Relaxed structures: I41/amd TaBO4(100) on Pm-3m ScF3(110)

2 cells of TaBO4(100) on 3 of ScF3(110), with [001] along [1-10]; the film is strained by +3.9% and −2.5% in the plane and −0.9% along its normal. The learned potential PET-MAD placed the film on the substrate, for up to three pairs of terminations. DFT then relaxed up to 6 Å on each side of the interface, with the rest of the substrate held and the rest of the film rigid, and the same atoms of each slab alone.

The interface (24 B, 63 F, 96 O, 21 Sc and 24 Ta atoms), relaxed in r2SCAN+rVV10:
228
Lattice="0 5.7015 0 -12.0947 0 0 0 0 51.2" pbc="T T F"
F -8.063 0.717 6.702
F -4.032 0.717 6.702
F 0 0.717 6.702
Sc -12.089 0.013 8.39
Sc -8.058 0.013 8.39
Sc -4.026 0.013 8.39
F -10.074 5.467 8.42
F -6.043 5.467 8.42
F -2.011 5.467 8.42
F -8.064 4.084 9.622
F -4.032 4.084 9.622
F -0.001 4.084 9.622
F -12.093 1.382 9.795
F -8.062 1.382 9.795
F -4.03 1.382 9.795
Sc -12.092 2.854 11.181
F -10.076 2.851 11.207
Sc -8.06 2.854 11.181
F -6.045 2.851 11.207
Sc -4.029 2.854 11.181
F -2.013 2.851 11.207
F -8.063 1.425 12.598
F -4.032 1.425 12.598
F 0 1.425 12.598
F -8.063 4.276 12.598
F -4.032 4.276 12.598
F 0 4.276 12.598
F -10.079 0 14.023
Sc -8.063 0 14.023
F -6.047 0 14.023
Sc -4.032 0 14.023
F -2.016 0 14.023
Sc 0 0 14.023
F -8.063 1.425 15.449
F -4.032 1.425 15.449
F 0 1.425 15.449
F -8.063 4.276 15.449
F -4.032 4.276 15.449
F 0 4.276 15.449
F -10.079 2.851 16.874
Sc -8.063 2.851 16.874
F -6.047 2.851 16.874
Sc -4.032 2.851 16.874
F -2.016 2.851 16.874
Sc 0 2.851 16.874
F -8.063 1.425 18.299
F -4.032 1.425 18.299
F 0 1.425 18.299
F -8.063 4.276 18.299
F -4.032 4.276 18.299
F 0 4.276 18.299
F -10.079 0 19.725
Sc -8.063 0 19.725
F -6.047 0 19.725
Sc -4.032 0 19.725
F -2.016 0 19.725
Sc 0 0 19.725
F -8.063 1.425 21.15
F -4.032 1.425 21.15
F 0 1.425 21.15
F -8.063 4.276 21.15
F -4.032 4.276 21.15
F 0 4.276 21.15
F -10.081 2.93 22.443
Sc -4.043 2.822 22.525
Sc -12.064 2.845 22.577
Sc -8.092 2.838 22.626
F -6.078 2.934 22.626
F -1.992 2.871 22.648
F -4.115 1.149 23.563
F -11.792 1.299 23.87
F -8.275 1.275 23.894
F -11.922 4.222 24.121
F -4.049 3.821 24.241
F -8.335 4.196 24.206
F -2.114 5.691 24.699
F -6.136 5.679 24.766
Sc -4.178 5.593 25.065
Sc -0.291 0.031 25.321
Sc -8.056 5.7 25.506
F -9.697 1.572 26.066
F -3.896 1.668 26.135
F -0.817 2.05 26.095
F -6.979 2.09 26.135
O -9.798 5.046 26.842
O -6.944 4.586 26.938
O -0.816 4.583 26.911
O -3.857 5.056 26.964
O -10.98 3.079 27.913
B -9.869 4.095 27.931
O -11.821 0.786 27.951
O -7.955 0.796 28.029
Ta -9.886 1.193 28.019
Ta -6.872 2.708 27.992
Ta -0.82 2.69 27.998
O -8.807 3.075 28.037
O -4.938 3.093 28.023
O -2.748 3.087 28.009
B -3.847 4.088 28.019
B -0.837 5.478 28.047
O -5.773 0.799 28.056
O -1.909 0.799 28.069
Ta -3.849 1.197 28.076
B -6.853 5.481 28.057
O -0.809 4.508 29.139
O -9.917 5.062 29.098
O -6.848 4.517 29.16
O -3.835 5.053 29.168
O -9.909 1.65 29.98
O -3.844 1.666 30.001
O -6.869 2.23 29.98
O -0.795 2.226 29.968
O -11.822 0.234 31.089
O -7.963 0.244 31.085
O -5.775 0.241 31.094
O -1.909 0.247 31.09
B -6.864 1.24 31.08
B -0.811 1.236 31.084
B -9.895 2.633 31.09
B -3.845 2.645 31.108
O -10.981 3.635 31.09
O -8.802 3.628 31.087
O -4.93 3.637 31.111
O -2.743 3.626 31.107
Ta -6.866 4.068 31.099
Ta -0.817 4.074 31.101
Ta -9.888 5.491 31.081
Ta -3.845 5.5 31.107
O -9.905 1.657 32.199
O -3.858 1.657 32.199
O -6.849 2.211 32.199
O -0.802 2.211 32.199
O -6.875 4.507 33.058
O -0.827 4.507 33.058
O -9.879 5.063 33.058
O -3.832 5.063 33.058
O -11.815 0.78 34.168
O -7.949 0.784 34.164
O -5.768 0.78 34.168
O -1.901 0.784 34.164
Ta -9.888 1.223 34.167
Ta -3.841 1.223 34.167
Ta -6.867 2.646 34.167
Ta -0.82 2.646 34.167
O -10.986 3.087 34.17
O -8.805 3.086 34.164
O -4.938 3.087 34.17
O -2.758 3.086 34.164
B -9.887 4.084 34.166
B -3.84 4.084 34.166
B -6.866 5.487 34.166
B -0.819 5.487 34.166
O -6.882 4.508 35.274
O -0.834 4.508 35.274
O -9.873 5.062 35.274
O -3.826 5.062 35.274
O -9.898 1.657 36.132
O -3.851 1.657 36.132
O -6.855 2.212 36.132
O -0.808 2.212 36.132
O -11.829 0.235 37.239
O -7.962 0.237 37.245
O -5.782 0.235 37.239
O -1.915 0.237 37.245
B -6.864 1.233 37.241
B -0.817 1.233 37.241
B -9.89 2.637 37.241
B -3.843 2.637 37.241
O -10.972 3.635 37.238
O -8.792 3.631 37.243
O -4.925 3.635 37.238
O -2.744 3.631 37.243
Ta -6.865 4.074 37.242
Ta -0.817 4.074 37.242
Ta -9.891 5.497 37.241
Ta -3.843 5.497 37.241
O -9.905 1.657 38.349
O -3.858 1.657 38.349
O -6.849 2.211 38.348
O -0.802 2.211 38.348
O -6.875 4.507 39.207
O -0.827 4.507 39.207
O -9.879 5.063 39.207
O -3.832 5.063 39.207
O -11.821 0.77 40.309
O -7.956 0.776 40.307
O -5.773 0.77 40.309
O -1.909 0.776 40.307
Ta -9.89 1.231 40.316
Ta -3.843 1.231 40.316
Ta -6.865 2.638 40.315
Ta -0.817 2.638 40.315
O -10.981 3.099 40.311
O -8.798 3.094 40.307
O -4.934 3.099 40.311
O -2.75 3.094 40.307
B -9.886 4.085 40.311
B -3.839 4.085 40.311
B -6.868 5.485 40.311
B -0.821 5.485 40.311
O -6.869 4.485 41.429
O -0.822 4.485 41.429
O -9.887 5.086 41.429
O -3.84 5.086 41.429
O -9.889 1.692 42.252
O -3.841 1.692 42.252
O -6.867 2.173 42.252
O -0.82 2.173 42.252
Ta -6.866 3.954 43.352
Ta -0.818 3.954 43.352
Ta -9.889 5.613 43.352
Ta -3.842 5.613 43.352
O -11.846 0.185 43.553
O -7.934 0.187 43.555
O -5.799 0.185 43.553
O -1.886 0.187 43.555
B -6.865 1.242 43.552
B -0.818 1.242 43.552
B -9.89 2.625 43.553
B -3.842 2.625 43.553
O -10.956 3.683 43.552
O -8.822 3.68 43.555
O -4.909 3.683 43.552
O -2.774 3.68 43.555
O -9.891 1.554 44.468
O -3.844 1.554 44.468
O -6.865 2.315 44.468
O -0.817 2.315 44.468

The strained slab of I41/amd TaBO4(100) alone (24 B, 96 O and 24 Ta atoms), relaxed in r2SCAN+rVV10:
144
Lattice="0 5.7015 0 -12.0947 0 0 0 0 30.72" pbc="T T F"
O -6.87 4.4 6.611
O -0.822 4.399 6.611
O -9.894 5.184 6.611
O -3.847 5.184 6.611
O -11.853 0.843 7.516
O -7.934 0.844 7.514
O -5.806 0.843 7.516
O -1.886 0.844 7.514
O -10.958 3.039 7.516
O -8.83 3.039 7.514
O -4.91 3.039 7.517
O -2.783 3.038 7.515
B -9.893 4.104 7.53
B -3.846 4.104 7.531
B -6.87 5.48 7.531
B -0.823 5.479 7.531
Ta -9.894 1.125 7.708
Ta -3.846 1.125 7.708
Ta -6.87 2.757 7.708
Ta -0.823 2.757 7.708
O -6.872 4.563 8.811
O -0.825 4.562 8.811
O -9.891 5.022 8.812
O -3.843 5.022 8.812
O -9.894 1.629 9.634
O -3.847 1.629 9.634
O -6.869 2.254 9.634
O -0.822 2.254 9.634
O -11.824 0.251 10.751
O -7.964 0.258 10.756
O -5.777 0.252 10.751
O -1.916 0.258 10.756
B -6.867 1.243 10.757
B -0.819 1.243 10.757
B -9.897 2.64 10.757
B -3.849 2.64 10.757
O -10.986 3.632 10.751
O -8.799 3.625 10.756
O -4.939 3.632 10.751
O -2.752 3.625 10.756
Ta -6.87 4.092 10.752
Ta -0.823 4.092 10.752
Ta -9.893 5.494 10.752
Ta -3.846 5.494 10.752
O -9.909 1.665 11.856
O -3.862 1.665 11.856
O -6.854 2.219 11.856
O -0.806 2.219 11.856
O -6.879 4.515 12.715
O -0.831 4.515 12.715
O -9.883 5.071 12.715
O -3.836 5.071 12.715
O -11.82 0.787 13.825
O -7.953 0.792 13.821
O -5.772 0.787 13.825
O -1.905 0.792 13.821
Ta -9.893 1.231 13.824
Ta -3.845 1.231 13.824
Ta -6.871 2.653 13.824
Ta -0.824 2.653 13.824
O -10.99 3.095 13.827
O -8.809 3.094 13.821
O -4.943 3.095 13.827
O -2.762 3.094 13.821
B -9.892 4.091 13.823
B -3.844 4.091 13.823
B -6.871 5.495 13.823
B -0.823 5.495 13.823
O -6.886 4.515 14.931
O -0.839 4.515 14.931
O -9.877 5.07 14.931
O -3.83 5.07 14.931
O -9.902 1.664 15.789
O -3.855 1.664 15.789
O -6.859 2.22 15.789
O -0.812 2.22 15.789
O -11.833 0.243 16.896
O -7.966 0.244 16.902
O -5.786 0.243 16.896
O -1.919 0.244 16.902
B -6.868 1.241 16.898
B -0.821 1.241 16.898
B -9.894 2.644 16.898
B -3.847 2.644 16.898
O -10.977 3.642 16.895
O -8.796 3.638 16.9
O -4.929 3.642 16.895
O -2.749 3.638 16.9
Ta -6.869 4.081 16.898
Ta -0.821 4.081 16.898
Ta -9.895 5.504 16.898
Ta -3.847 5.504 16.898
O -9.909 1.665 18.006
O -3.862 1.665 18.006
O -6.854 2.219 18.005
O -0.806 2.219 18.005
O -6.879 4.515 18.864
O -0.831 4.515 18.864
O -9.883 5.071 18.864
O -3.836 5.071 18.864
O -11.825 0.777 19.965
O -7.961 0.783 19.964
O -5.778 0.777 19.965
O -1.913 0.783 19.964
Ta -9.894 1.238 19.973
Ta -3.847 1.238 19.973
Ta -6.869 2.645 19.972
Ta -0.821 2.645 19.972
O -10.985 3.106 19.968
O -8.802 3.101 19.964
O -4.938 3.106 19.968
O -2.755 3.101 19.964
B -9.89 4.093 19.968
B -3.843 4.093 19.968
B -6.872 5.492 19.968
B -0.825 5.492 19.968
O -6.874 4.492 21.086
O -0.826 4.492 21.086
O -9.892 5.093 21.086
O -3.844 5.093 21.086
O -9.893 1.699 21.909
O -3.846 1.699 21.909
O -6.871 2.181 21.909
O -0.824 2.181 21.909
Ta -6.87 3.962 23.009
Ta -0.823 3.962 23.009
Ta -9.893 5.62 23.009
Ta -3.846 5.62 23.009
O -11.85 0.193 23.21
O -7.938 0.194 23.212
O -5.803 0.193 23.21
O -1.89 0.194 23.212
B -6.87 1.249 23.209
B -0.822 1.249 23.209
B -9.894 2.633 23.21
B -3.846 2.633 23.21
O -10.96 3.69 23.209
O -8.826 3.688 23.212
O -4.913 3.69 23.209
O -2.778 3.688 23.212
O -9.895 1.562 24.125
O -3.848 1.562 24.125
O -6.869 2.322 24.125
O -0.821 2.322 24.125
